Relaxed structures from a DFT study of O on N's site in free-standing monolayer h-BN

They can include metastable forms and reference structures, such as a clean host or a free molecule. Learned potentials proposed many of the starting structures, and made any amorphous part.

A slab (B81N80O, charge -1, net moment 2 μB), relaxed in r2SCAN+rVV10:
162
Lattice="22.4948 0 0 -11.2474 19.4811 0 0 0 16" pbc="T T F"
B 7.498 0.001 7.709
B 9.998 0 7.682
B 12.498 0 7.672
B 14.996 0 7.675
B 17.492 -0.001 7.691
N 7.498 1.443 7.721
N 9.998 1.443 7.691
N 12.498 1.443 7.68
N 14.998 1.443 7.684
N 17.498 1.442 7.702
N 19.999 1.438 7.733
B 8.747 2.164 7.709
B 11.248 2.164 7.688
B 13.747 2.164 7.684
B 16.245 2.164 7.697
B 18.74 2.165 7.726
N 8.748 3.608 7.717
N 11.248 3.608 7.695
N 13.748 3.608 7.692
N 16.249 3.607 7.705
N 18.751 3.603 7.743
B 7.497 4.328 7.74
B 9.998 4.329 7.706
B 12.498 4.329 7.694
B 14.998 4.328 7.699
B 17.497 4.327 7.723
N 7.499 5.772 7.734
N 9.999 5.772 7.708
N 12.499 5.772 7.698
N 14.999 5.771 7.703
N 17.499 5.769 7.723
B -3.744 6.487 7.729
B -1.243 6.487 7.744
B 6.247 6.492 7.741
B 8.748 6.493 7.716
B 11.248 6.494 7.702
B 13.748 6.493 7.7
B 16.248 6.492 7.71
N -3.746 7.931 7.712
N -1.248 7.932 7.714
N 1.25 7.936 7.721
N 3.749 7.936 7.722
N 6.249 7.937 7.717
N 8.749 7.937 7.708
N 11.249 7.937 7.701
N 13.748 7.937 7.7
N 16.248 7.935 7.705
B -4.996 8.655 7.703
B -2.497 8.654 7.705
B 0.002 8.656 7.706
B 2.5 8.657 7.71
B 4.999 8.658 7.71
B 7.498 8.658 7.706
B 9.998 8.659 7.702
B 12.498 8.659 7.7
B 14.998 8.658 7.701
N -4.998 10.1 7.695
N -2.499 10.098 7.689
N 0 10.1 7.686
N 2.5 10.101 7.687
N 4.999 10.101 7.692
N 7.499 10.102 7.695
N 9.999 10.102 7.699
N 12.498 10.102 7.701
N 14.997 10.102 7.699
B -6.248 10.823 7.696
B -3.748 10.821 7.688
B -1.249 10.821 7.681
B 1.25 10.822 7.68
B 3.75 10.823 7.683
B 6.249 10.823 7.689
B 8.748 10.824 7.695
B 11.248 10.824 7.701
B 13.747 10.824 7.701
N -6.249 12.267 7.695
N -3.75 12.265 7.682
N -1.25 12.265 7.671
N 1.25 12.265 7.668
N 3.749 12.266 7.671
N 6.249 12.266 7.68
N 8.749 12.267 7.693
N 11.248 12.268 7.704
N 13.747 12.268 7.705
B -7.499 12.991 7.703
B -4.999 12.989 7.688
B -2.499 12.987 7.674
B 0 12.987 7.666
B 2.5 12.987 7.666
B 4.999 12.988 7.673
B 7.498 12.988 7.686
B 9.998 12.989 7.701
B 12.497 12.99 7.711
N -7.501 14.435 7.712
N -5.001 14.432 7.689
N -2.5 14.43 7.671
N 0 14.43 7.661
N 2.5 14.43 7.66
N 4.999 14.431 7.669
N 7.499 14.431 7.685
N 9.998 14.433 7.707
N 12.496 14.435 7.724
B -8.751 15.159 7.73
B -6.251 15.156 7.705
B -3.75 15.153 7.681
B -1.25 15.152 7.666
B 1.25 15.152 7.66
B 3.749 15.152 7.663
B 6.248 15.151 7.676
B 8.747 15.151 7.698
B 11.247 15.154 7.725
N -6.252 16.599 7.714
N -3.75 16.596 7.685
N -1.25 16.595 7.667
N 1.25 16.595 7.66
N 3.75 16.595 7.664
N 6.249 16.595 7.677
N 8.748 16.597 7.704
N 11.246 16.601 7.744
B -7.501 17.325 7.744
B -5 17.319 7.706
B -2.5 17.317 7.679
B 0 17.317 7.666
B 2.5 17.317 7.663
B 4.998 17.316 7.671
B 7.496 17.314 7.691
B 9.996 17.311 7.728
N -4.999 18.76 7.721
N -2.499 18.76 7.687
N 0 18.76 7.671
N 2.5 18.76 7.668
N 4.999 18.76 7.677
N 7.498 18.759 7.696
N 9.995 18.765 7.735
B 8.738 19.475 7.72
B 4.998 0.004 7.76
O -0.041 1.419 7.794
N 4.998 1.443 7.782
B 6.246 2.165 7.758
B 21.222 2.166 7.786
N -1.237 3.587 7.829
N 6.249 3.608 7.771
B -2.493 4.32 7.777
B 4.994 4.326 7.81
N -2.494 5.762 7.755
N 0.003 5.767 7.771
N 2.499 5.771 7.783
N 4.999 5.772 7.772
B 1.253 6.491 7.76
B 3.748 6.491 7.758
N -8.754 16.605 7.755
B -10.002 17.327 7.778
N -10.009 18.78 7.829
N -7.501 18.765 7.77
B 11.237 19.46 7.789
B 2.507 0.023 7.854
B 3.743 2.161 7.872
N 3.75 3.608 7.882
B 0.024 4.324 7.855
B 2.493 4.325 7.872
N 2.503 1.44 7.968
N 1.249 3.612 7.969
B 1.292 2.189 8.34

A slab (B81N80O, charge -1), relaxed in HSE06:
162
Lattice="22.4557 0 0 -11.2278 19.4472 0 0 0 16" pbc="T T F"
B 4.99 0.002 7.991
B 7.484 0.001 8.006
B 9.98 0 8.016
B 12.476 0 8.017
B 14.972 0.001 8.006
B 17.466 0.002 7.991
O 0 1.441 7.976
N 2.482 1.44 7.978
N 4.984 1.442 7.989
N 7.482 1.441 8.005
N 9.98 1.441 8.016
N 12.476 1.441 8.017
N 14.973 1.441 8.007
N 17.472 1.442 7.991
N 19.974 1.44 7.979
B 1.284 2.182 7.976
B 3.747 2.166 7.983
B 6.237 2.162 7.997
B 8.732 2.161 8.012
B 11.228 2.161 8.018
B 13.724 2.161 8.014
B 16.219 2.162 8
B 18.709 2.166 7.985
B 21.172 2.182 7.976
N -1.24 3.59 7.979
N 1.24 3.59 7.977
N 3.74 3.6 7.984
N 6.236 3.601 7.998
N 8.732 3.601 8.013
N 11.228 3.601 8.02
N 13.724 3.601 8.016
N 16.22 3.601 8.003
N 18.716 3.6 7.988
B 0 4.328 7.98
B 2.501 4.323 7.982
B 4.993 4.323 7.993
B 7.485 4.322 8.008
B 9.98 4.322 8.019
B 12.476 4.322 8.021
B 14.97 4.322 8.012
B 17.463 4.323 7.998
B 19.954 4.323 7.986
N -2.493 5.756 7.991
N 0 5.755 7.985
N 2.493 5.756 7.987
N 4.989 5.761 7.997
N 7.485 5.762 8.011
N 9.98 5.762 8.021
N 12.476 5.762 8.023
N 14.971 5.762 8.016
N 17.467 5.761 8.003
B -3.743 6.481 8
B -1.249 6.481 7.992
B 1.249 6.481 7.989
B 3.744 6.481 7.995
B 6.238 6.482 8.006
B 8.733 6.482 8.017
B 11.228 6.482 8.024
B 13.723 6.482 8.022
B 16.218 6.482 8.012
N -3.742 7.92 8.007
N -1.247 7.918 8
N 1.247 7.918 7.997
N 3.742 7.92 8.001
N 6.237 7.922 8.009
N 8.733 7.923 8.019
N 11.228 7.923 8.024
N 13.723 7.923 8.024
N 16.218 7.922 8.017
B -4.99 8.642 8.014
B -2.495 8.641 8.007
B 0 8.641 8.002
B 2.495 8.641 8.002
B 4.99 8.642 8.007
B 7.485 8.643 8.015
B 9.98 8.643 8.021
B 12.476 8.643 8.024
B 14.971 8.643 8.021
N -4.99 10.083 8.018
N -2.495 10.082 8.013
N 0 10.081 8.01
N 2.495 10.082 8.008
N 4.99 10.083 8.01
N 7.485 10.084 8.014
N 9.98 10.084 8.019
N 12.475 10.084 8.021
N 14.971 10.084 8.021
B -6.238 10.804 8.019
B -3.743 10.803 8.017
B -1.247 10.802 8.014
B 1.248 10.802 8.012
B 3.743 10.803 8.011
B 6.238 10.804 8.012
B 8.733 10.804 8.015
B 11.228 10.804 8.018
B 13.723 10.804 8.019
N -6.238 12.245 8.017
N -3.743 12.244 8.019
N -1.248 12.243 8.019
N 1.248 12.243 8.017
N 3.743 12.244 8.013
N 6.239 12.245 8.01
N 8.733 12.245 8.009
N 11.228 12.245 8.011
N 13.723 12.245 8.014
B -7.486 12.965 8.012
B -4.991 12.965 8.017
B -2.495 12.965 8.02
B 0 12.964 8.019
B 2.496 12.965 8.016
B 4.991 12.965 8.011
B 7.486 12.965 8.007
B 9.981 12.964 8.006
B 12.475 12.964 8.008
N -7.487 14.407 8.005
N -4.992 14.406 8.014
N -2.496 14.406 8.02
N 0 14.405 8.021
N 2.496 14.406 8.017
N 4.992 14.406 8.008
N 7.488 14.407 8.001
N 9.981 14.407 7.997
N 12.475 14.407 7.999
B -8.734 15.126 7.998
B -6.239 15.126 8.006
B -3.744 15.126 8.015
B -1.248 15.126 8.021
B 1.248 15.126 8.019
B 3.744 15.126 8.012
B 6.24 15.126 8.002
B 8.734 15.126 7.995
B 11.228 15.123 7.993
N -8.737 16.571 7.989
N -6.241 16.569 8
N -3.745 16.568 8.012
N -1.248 16.567 8.02
N 1.248 16.567 8.019
N 3.745 16.568 8.01
N 6.242 16.569 7.997
N 8.737 16.571 7.987
N 11.228 16.57 7.984
B -7.487 17.286 7.991
B -4.992 17.288 8.004
B -2.496 17.287 8.015
B 0 17.287 8.019
B 2.496 17.287 8.014
B 4.992 17.288 8.002
B 7.487 17.286 7.989
B 9.982 17.28 7.982
B 12.473 17.28 7.983
N -9.986 18.739 7.978
N -7.491 18.73 7.986
N -4.994 18.729 8
N -2.497 18.728 8.013
N 0 18.728 8.019
N 2.497 18.728 8.013
N 4.994 18.729 7.999
N 7.491 18.73 7.985
N 9.986 18.739 7.977
B -8.728 19.444 7.98
B 8.728 19.444 7.98
B 11.228 19.406 7.976

A slab (B81N80O, charge -2, net moment 1 μB), relaxed in r2SCAN+rVV10:
162
Lattice="22.4948 0 0 -11.2474 19.4811 0 0 0 16" pbc="T T F"
B 7.497 0.001 7.709
B 9.998 0 7.681
B 12.497 0 7.672
B 14.996 0 7.677
B 17.494 0 7.696
N 7.498 1.443 7.721
N 9.998 1.443 7.689
N 12.498 1.443 7.678
N 14.998 1.443 7.686
N 17.498 1.442 7.709
N 19.999 1.438 7.746
B 8.747 2.164 7.708
B 11.248 2.165 7.686
B 13.748 2.165 7.685
B 16.246 2.165 7.701
B 18.742 2.165 7.736
N 8.748 3.608 7.713
N 11.248 3.608 7.69
N 13.748 3.608 7.69
N 16.249 3.607 7.708
N 18.751 3.603 7.749
B 7.496 4.328 7.737
B 9.998 4.329 7.701
B 12.498 4.329 7.69
B 14.998 4.329 7.699
B 17.498 4.328 7.726
N 7.499 5.772 7.728
N 9.999 5.772 7.699
N 12.499 5.772 7.691
N 14.999 5.772 7.699
N 17.499 5.769 7.722
B -3.744 6.488 7.729
B -1.244 6.487 7.747
B 6.247 6.492 7.735
B 8.748 6.493 7.708
B 11.249 6.494 7.693
B 13.749 6.494 7.693
B 16.249 6.492 7.706
N -3.746 7.932 7.707
N -1.248 7.932 7.713
N 1.25 7.936 7.72
N 3.749 7.936 7.718
N 6.249 7.937 7.709
N 8.749 7.937 7.696
N 11.249 7.937 7.689
N 13.748 7.937 7.69
N 16.248 7.935 7.697
B -4.996 8.656 7.697
B -2.497 8.654 7.701
B 0.001 8.656 7.704
B 2.5 8.657 7.706
B 4.998 8.657 7.703
B 7.498 8.658 7.696
B 9.999 8.659 7.69
B 12.499 8.659 7.688
B 14.998 8.658 7.691
N -4.998 10.1 7.685
N -2.499 10.099 7.683
N 0 10.1 7.68
N 2.5 10.101 7.681
N 4.999 10.101 7.682
N 7.499 10.102 7.682
N 9.999 10.102 7.684
N 12.498 10.102 7.686
N 14.998 10.102 7.687
B -6.248 10.823 7.685
B -3.749 10.821 7.68
B -1.25 10.821 7.675
B 1.25 10.822 7.674
B 3.749 10.823 7.675
B 6.249 10.823 7.678
B 8.749 10.824 7.682
B 11.249 10.824 7.687
B 13.748 10.824 7.688
N -6.249 12.267 7.683
N -3.75 12.265 7.672
N -1.25 12.265 7.664
N 1.25 12.265 7.66
N 3.749 12.266 7.662
N 6.249 12.266 7.669
N 8.749 12.267 7.679
N 11.248 12.268 7.69
N 13.747 12.268 7.692
B -7.499 12.991 7.692
B -5 12.988 7.679
B -2.5 12.987 7.667
B 0 12.987 7.66
B 2.499 12.987 7.659
B 4.999 12.987 7.664
B 7.499 12.988 7.675
B 9.998 12.989 7.689
B 12.497 12.99 7.698
N -7.501 14.435 7.702
N -5.001 14.432 7.681
N -2.5 14.43 7.664
N 0 14.43 7.655
N 2.499 14.43 7.654
N 4.999 14.431 7.661
N 7.499 14.431 7.676
N 9.998 14.433 7.697
N 12.496 14.435 7.714
B -8.751 15.159 7.722
B -6.251 15.156 7.698
B -3.75 15.153 7.675
B -1.25 15.152 7.661
B 1.25 15.152 7.655
B 3.749 15.152 7.658
B 6.249 15.152 7.671
B 8.748 15.152 7.692
B 11.247 15.155 7.717
N -6.252 16.599 7.711
N -3.75 16.596 7.681
N -1.25 16.595 7.663
N 1.25 16.595 7.656
N 3.75 16.595 7.66
N 6.249 16.595 7.674
N 8.748 16.597 7.702
N 11.246 16.601 7.742
B -7.501 17.325 7.744
B -5 17.319 7.704
B -2.5 17.317 7.677
B 0 17.316 7.663
B 2.5 17.317 7.661
B 4.999 17.316 7.671
B 7.497 17.315 7.692
B 9.996 17.312 7.73
N -4.999 18.76 7.721
N -2.5 18.76 7.685
N 0 18.76 7.669
N 2.5 18.76 7.667
N 4.999 18.76 7.678
N 7.498 18.759 7.702
N 9.996 18.765 7.743
B 8.74 19.476 7.73
B 4.998 0.003 7.764
O -0.039 1.42 7.806
N 4.998 1.443 7.787
B 6.245 2.164 7.759
B 21.222 2.166 7.797
N -1.237 3.588 7.838
N 6.249 3.608 7.771
B -2.492 4.32 7.784
B 4.994 4.326 7.811
N -2.494 5.762 7.757
N 0.003 5.767 7.776
N 2.499 5.771 7.786
N 4.999 5.772 7.769
B 1.252 6.491 7.763
B 3.747 6.491 7.757
N -8.754 16.605 7.751
B -10.002 17.327 7.779
N -10.008 18.78 7.835
N -7.501 18.765 7.774
B 11.237 19.46 7.796
B 2.506 0.022 7.858
B 3.742 2.16 7.876
N 3.75 3.608 7.887
B 0.023 4.323 7.86
B 2.492 4.324 7.876
N 2.503 1.44 7.976
N 1.249 3.612 7.976
B 1.29 2.188 8.346

A slab (B81N80O, charge +1), relaxed in rev-vdW-DF2:
162
Lattice="22.5838 0 0 -11.2919 19.5581 0 0 0 16" pbc="T T F"
B 5.023 0.001 7.97
B 7.53 0.002 7.98
B 10.038 0.001 7.987
B 12.546 0.001 7.985
B 15.054 0.002 7.975
B 17.56 0.001 7.967
O 0 1.449 7.966
N 2.497 1.448 7.964
N 20.087 1.448 7.962
N 5.013 1.451 7.965
N 7.526 1.45 7.974
N 10.037 1.45 7.981
N 12.547 1.45 7.978
N 15.058 1.45 7.968
N 17.57 1.451 7.962
B 1.297 2.198 7.965
B 3.775 2.18 7.965
B 6.278 2.176 7.97
B 8.785 2.175 7.979
B 11.292 2.175 7.981
B 13.799 2.175 7.974
B 16.306 2.176 7.966
B 18.809 2.18 7.963
B 21.287 2.198 7.964
N -1.247 3.612 7.966
N 1.247 3.612 7.967
N 3.762 3.621 7.969
N 6.272 3.623 7.976
N 8.782 3.623 7.985
N 11.292 3.623 7.987
N 13.802 3.623 7.979
N 16.311 3.623 7.97
N 18.822 3.621 7.966
B 7.532 4.349 7.987
B 10.039 4.348 7.993
B 12.545 4.348 7.99
B 15.052 4.349 7.981
B 0 4.358 7.971
B 2.52 4.353 7.973
B 5.026 4.351 7.979
B 17.557 4.351 7.973
B 20.063 4.353 7.971
N -2.508 5.79 7.982
N 0 5.789 7.981
N 2.508 5.79 7.985
N 5.019 5.794 7.993
N 7.528 5.795 8.002
N 10.037 5.795 8.008
N 12.546 5.795 8.004
N 15.056 5.795 7.995
N 17.565 5.794 7.986
B -1.258 6.523 7.99
B 1.258 6.523 7.991
B 3.769 6.522 7.997
B 6.278 6.522 8.006
B 8.785 6.521 8.014
B 11.292 6.52 8.014
B 13.799 6.521 8.008
B 16.306 6.522 7.999
B 18.815 6.522 7.992
N -3.764 7.965 8.01
N -1.255 7.964 8.007
N 1.255 7.964 8.009
N 3.764 7.965 8.015
N 6.274 7.967 8.023
N 8.783 7.968 8.028
N 11.292 7.968 8.029
N 13.801 7.968 8.023
N 16.31 7.968 8.016
B -5.021 8.693 8.02
B -2.512 8.694 8.016
B 0 8.693 8.015
B 2.512 8.693 8.019
B 5.021 8.693 8.025
B 7.53 8.693 8.031
B 10.038 8.692 8.033
B 12.546 8.692 8.031
B 15.054 8.693 8.026
N -5.019 10.14 8.032
N -2.51 10.139 8.03
N 0 10.138 8.029
N 2.51 10.139 8.032
N 5.019 10.14 8.036
N 7.529 10.141 8.038
N 10.037 10.141 8.038
N 12.546 10.141 8.036
N 15.055 10.141 8.035
B -6.275 10.865 8.035
B -3.765 10.866 8.034
B -1.255 10.866 8.032
B 1.255 10.866 8.033
B 3.765 10.866 8.036
B 6.275 10.865 8.037
B 8.783 10.864 8.036
B 11.292 10.863 8.035
B 13.8 10.864 8.034
N -6.275 12.315 8.034
N -3.765 12.314 8.036
N -1.255 12.313 8.036
N 1.255 12.313 8.036
N 3.765 12.314 8.036
N 6.275 12.314 8.033
N 8.783 12.314 8.029
N 11.292 12.314 8.027
N 13.8 12.314 8.029
B -7.529 13.036 8.025
B -5.019 13.038 8.032
B -2.51 13.039 8.035
B 0 13.039 8.035
B 2.51 13.039 8.034
B 5.019 13.038 8.03
B 7.529 13.036 8.024
B 10.037 13.034 8.02
B 12.546 13.034 8.02
N -7.53 14.489 8.011
N -5.021 14.489 8.022
N -2.511 14.488 8.03
N 0 14.488 8.031
N 2.511 14.488 8.028
N 5.021 14.488 8.019
N 7.53 14.489 8.009
N 10.038 14.488 8.004
N 12.546 14.488 8.005
B -6.274 15.21 8.009
B -3.764 15.212 8.02
B -1.255 15.212 8.026
B 1.255 15.212 8.025
B 3.764 15.212 8.016
B 6.274 15.209 8.005
B 8.783 15.206 7.998
B 11.292 15.203 7.995
B 13.801 15.206 7.999
N -8.787 16.664 7.983
N -6.277 16.663 7.992
N -3.767 16.662 8.006
N -1.256 16.662 8.015
N 1.256 16.662 8.012
N 3.767 16.662 8.001
N 6.277 16.663 7.989
N 8.787 16.664 7.982
N 11.292 16.663 7.98
B -7.526 17.38 7.981
B -5.018 17.385 7.992
B -2.509 17.386 8.004
B 0 17.386 8.007
B 2.509 17.386 7.999
B 5.018 17.385 7.987
B 7.527 17.38 7.978
B 10.038 17.372 7.975
B 12.546 17.372 7.976
N -10.042 18.845 7.967
N -7.533 18.837 7.969
N -5.023 18.836 7.978
N -2.511 18.836 7.99
N 0 18.835 7.993
N 2.511 18.836 7.985
N 5.023 18.836 7.974
N 7.533 18.837 7.967
N 10.042 18.845 7.967
B 11.292 19.509 7.966
B -8.772 19.552 7.966
B 8.773 19.552 7.965

A slab (B81N80O, net moment 1 μB), relaxed in rev-vdW-DF2:
162
Lattice="22.5838 0 0 -11.2919 19.5581 0 0 0 16" pbc="T T F"
B 21.29 2.196 7.723
N 20.075 1.445 8.056
B 18.826 2.17 8.138
N -1.252 3.624 8.056
N 18.82 3.622 8.122
B -2.504 4.343 8.138
B 15.057 0.001 8.248
B 17.565 0.003 8.222
B 20.066 0.021 8.162
O 0.034 1.429 8.209
N 15.056 1.449 8.24
N 17.567 1.448 8.205
B 1.279 2.179 8.217
B 13.803 2.173 8.242
B 16.314 2.173 8.217
N 1.244 3.604 8.177
N 3.76 3.618 8.237
N 8.782 3.622 8.249
N 11.292 3.622 8.245
N 13.802 3.622 8.234
N 16.311 3.622 8.203
B -0.023 4.343 8.162
B 2.503 4.34 8.211
B 5.018 4.346 8.242
B 7.528 4.347 8.246
B 10.038 4.346 8.243
B 12.548 4.346 8.237
B 15.059 4.345 8.22
B 17.57 4.343 8.174
N -2.508 5.794 8.205
N -0.003 5.791 8.223
N 2.505 5.786 8.226
N 5.016 5.792 8.236
N 7.527 5.794 8.238
N 10.037 5.795 8.236
N 12.546 5.795 8.232
N 15.056 5.795 8.221
N 17.566 5.795 8.203
B -3.762 6.517 8.217
B -1.258 6.518 8.222
B 1.248 6.515 8.234
B 3.759 6.515 8.235
B 6.272 6.519 8.236
B 8.782 6.519 8.235
B 11.293 6.519 8.232
B 13.803 6.518 8.228
B 16.313 6.517 8.22
N -3.764 7.968 8.24
N -1.255 7.968 8.245
N 1.253 7.964 8.249
N 3.762 7.964 8.241
N 6.272 7.967 8.234
N 8.782 7.968 8.231
N 11.291 7.968 8.23
N 13.801 7.968 8.232
N 16.311 7.968 8.234
B -5.018 8.691 8.242
B -2.51 8.691 8.248
B 2.507 8.69 8.247
B 5.016 8.69 8.239
B 7.527 8.692 8.232
B 10.037 8.693 8.23
B 12.547 8.692 8.232
B 15.057 8.691 8.237
N 5.018 10.14 8.241
N 7.528 10.141 8.233
N 10.037 10.142 8.231
N 12.546 10.142 8.236
N 15.056 10.141 8.244
B 3.763 10.865 8.247
B 6.273 10.866 8.238
B 8.782 10.866 8.232
B 11.292 10.866 8.234
B 13.801 10.865 8.243
N 6.274 12.316 8.241
N 8.783 12.316 8.234
N 11.292 12.316 8.238
N 13.801 12.315 8.249
B 5.019 13.04 8.247
B 7.529 13.042 8.238
B 10.037 13.04 8.236
B 12.546 13.038 8.246
N 7.531 14.492 8.241
N 10.038 14.491 8.236
B 6.274 15.216 8.247
B 8.784 15.218 8.235
B 11.292 15.213 8.242
N 6.276 16.664 8.248
N 8.788 16.669 8.226
N 11.293 16.666 8.237
B 7.529 17.393 8.234
B 10.04 17.393 8.211
N 5.018 18.834 8.245
N 7.53 18.838 8.222
N 10.048 18.852 8.177
B 11.298 19.534 8.217
B 5.022 0 8.274
B 7.529 0.001 8.271
B 10.038 0 8.265
B 12.547 0 8.259
N 2.505 1.445 8.258
N 5.017 1.448 8.266
N 7.527 1.449 8.265
N 10.037 1.449 8.259
N 12.546 1.449 8.253
B 3.769 2.175 8.253
B 6.275 2.174 8.261
B 8.784 2.174 8.258
B 11.293 2.173 8.252
N 6.271 3.621 8.251
B -0.002 8.691 8.252
N -5.019 10.141 8.252
N -2.51 10.141 8.258
N 0 10.14 8.259
N 2.509 10.139 8.251
B -6.273 10.864 8.252
B -3.764 10.865 8.259
B -1.255 10.865 8.261
B 1.254 10.864 8.257
N -6.274 12.315 8.259
N -3.764 12.315 8.265
N -1.255 12.314 8.265
N 1.255 12.314 8.26
N 3.764 12.314 8.251
B -7.528 13.038 8.258
B -5.019 13.038 8.265
B -2.509 13.038 8.267
B 0 13.038 8.264
B 2.509 13.039 8.257
N -7.529 14.488 8.264
N -5.019 14.488 8.271
N -2.51 14.488 8.271
N 0 14.488 8.266
N 2.51 14.488 8.26
N 5.02 14.489 8.251
N 12.546 14.49 8.251
B -8.783 15.21 8.26
B -6.273 15.21 8.271
B -3.764 15.211 8.273
B -1.254 15.212 8.269
B 1.255 15.212 8.264
B 3.765 15.213 8.257
N -8.783 16.663 8.266
N -6.274 16.661 8.276
N -3.765 16.661 8.275
N -1.255 16.661 8.271
N 1.255 16.661 8.265
N 3.765 16.661 8.259
B -7.527 17.382 8.274
B -5.018 17.385 8.277
B -2.509 17.385 8.273
B 0 17.385 8.267
B 2.51 17.386 8.261
B 5.019 17.388 8.252
B 12.547 17.38 8.253
N -10.036 18.84 8.258
N -7.528 18.834 8.276
N -5.019 18.834 8.276
N -2.51 18.834 8.271
N 0 18.834 8.265
N 2.509 18.834 8.258
B -8.775 19.554 8.265

A slab (B81N80O, charge -1), relaxed in rev-vdW-DF2:
162
Lattice="22.5838 0 0 -11.2919 19.5581 0 0 0 16" pbc="T T F"
B 5.019 0 7.97
B 7.527 0.001 7.963
B 10.037 0.001 7.957
B 12.547 0.001 7.96
B 15.056 0.001 7.971
B 17.565 0 7.979
O 0.001 1.448 8.046
N 2.498 1.447 7.992
N 5.014 1.45 7.974
N 7.526 1.45 7.961
N 10.037 1.449 7.957
N 12.547 1.449 7.96
N 15.058 1.45 7.969
N 17.57 1.45 7.984
N 20.086 1.447 7.997
B 1.293 2.195 7.965
B 3.769 2.177 7.982
B 6.273 2.174 7.967
B 8.782 2.174 7.958
B 11.292 2.173 7.959
B 13.802 2.174 7.963
B 16.311 2.174 7.975
B 18.815 2.177 7.99
B 21.29 2.196 7.957
N -1.247 3.613 7.997
N 1.248 3.613 7.997
N 3.761 3.62 7.975
N 6.272 3.622 7.963
N 8.782 3.622 7.957
N 11.292 3.622 7.957
N 13.802 3.622 7.963
N 16.312 3.622 7.971
N 18.823 3.62 7.981
B 2.515 4.348 7.985
B 5.021 4.348 7.966
B 7.529 4.347 7.959
B 10.037 4.347 7.956
B 12.547 4.346 7.959
B 15.055 4.347 7.966
B 17.563 4.348 7.973
B 20.069 4.348 7.99
B 0 4.353 8.028
N -2.508 5.79 7.984
N 0 5.791 7.997
N 2.508 5.79 7.98
N 5.018 5.794 7.965
N 7.528 5.795 7.957
N 10.037 5.795 7.955
N 12.547 5.795 7.958
N 15.056 5.795 7.963
N 17.566 5.794 7.971
B -3.765 6.519 7.976
B -1.255 6.52 7.979
B 1.255 6.52 7.978
B 3.765 6.519 7.971
B 6.274 6.52 7.959
B 8.783 6.52 7.955
B 11.292 6.519 7.956
B 13.801 6.52 7.959
B 16.31 6.52 7.966
N -3.764 7.966 7.97
N -1.255 7.965 7.977
N 1.255 7.965 7.975
N 3.764 7.966 7.966
N 6.273 7.967 7.958
N 8.783 7.968 7.954
N 11.292 7.968 7.955
N 13.801 7.968 7.958
N 16.311 7.967 7.963
B -5.019 8.692 7.963
B -2.51 8.692 7.972
B 0 8.692 7.977
B 2.509 8.692 7.969
B 5.019 8.692 7.96
B 7.528 8.692 7.956
B 10.037 8.692 7.954
B 12.546 8.692 7.956
B 15.056 8.692 7.959
N -5.019 10.14 7.961
N -2.509 10.14 7.964
N 0 10.14 7.965
N 2.509 10.14 7.962
N 5.019 10.14 7.958
N 7.528 10.141 7.955
N 10.037 10.141 7.955
N 12.546 10.141 7.955
N 15.056 10.141 7.958
B -6.274 10.865 7.959
B -3.764 10.865 7.96
B -1.255 10.865 7.96
B 1.255 10.865 7.96
B 3.764 10.865 7.959
B 6.274 10.866 7.958
B 8.783 10.865 7.956
B 11.292 10.865 7.956
B 13.801 10.865 7.957
N -6.274 12.315 7.958
N -3.765 12.314 7.957
N -1.255 12.314 7.958
N 1.255 12.314 7.958
N 3.764 12.314 7.958
N 6.274 12.315 7.958
N 8.783 12.315 7.958
N 11.292 12.315 7.957
N 13.801 12.315 7.958
B -7.529 13.039 7.958
B -5.019 13.039 7.957
B -2.51 13.039 7.958
B 0 13.038 7.957
B 2.51 13.039 7.959
B 5.019 13.039 7.959
B 7.529 13.039 7.96
B 10.037 13.038 7.96
B 12.546 13.038 7.959
N -7.53 14.489 7.962
N -5.02 14.488 7.958
N -2.51 14.488 7.956
N 0 14.488 7.955
N 2.51 14.488 7.958
N 5.02 14.488 7.962
N 7.53 14.489 7.966
N 10.038 14.489 7.965
N 12.546 14.489 7.963
B -8.784 15.211 7.967
B -6.274 15.212 7.964
B -3.765 15.212 7.956
B -1.255 15.212 7.955
B 1.255 15.212 7.957
B 3.765 15.212 7.96
B 6.274 15.212 7.969
B 8.784 15.211 7.971
B 11.292 15.209 7.966
N -8.786 16.664 7.974
N -6.276 16.662 7.967
N -3.766 16.662 7.959
N -1.255 16.661 7.956
N 1.255 16.661 7.958
N 3.765 16.662 7.965
N 6.276 16.662 7.975
N 8.786 16.664 7.98
N 11.292 16.664 7.975
B -7.528 17.384 7.97
B -5.019 17.385 7.968
B -2.51 17.386 7.956
B 0 17.385 7.958
B 2.51 17.385 7.96
B 5.019 17.385 7.977
B 7.528 17.385 7.978
B 10.038 17.379 7.985
B 12.546 17.379 7.982
N -10.041 18.844 7.992
N -7.531 18.836 7.987
N -5.021 18.835 7.967
N -2.511 18.835 7.958
N 0 18.834 7.957
N 2.51 18.835 7.963
N 5.021 18.835 7.976
N 7.531 18.836 7.997
N 10.042 18.844 7.997
B 11.292 19.514 7.965
B -8.776 19.555 8.018
B 8.776 19.555 8.028
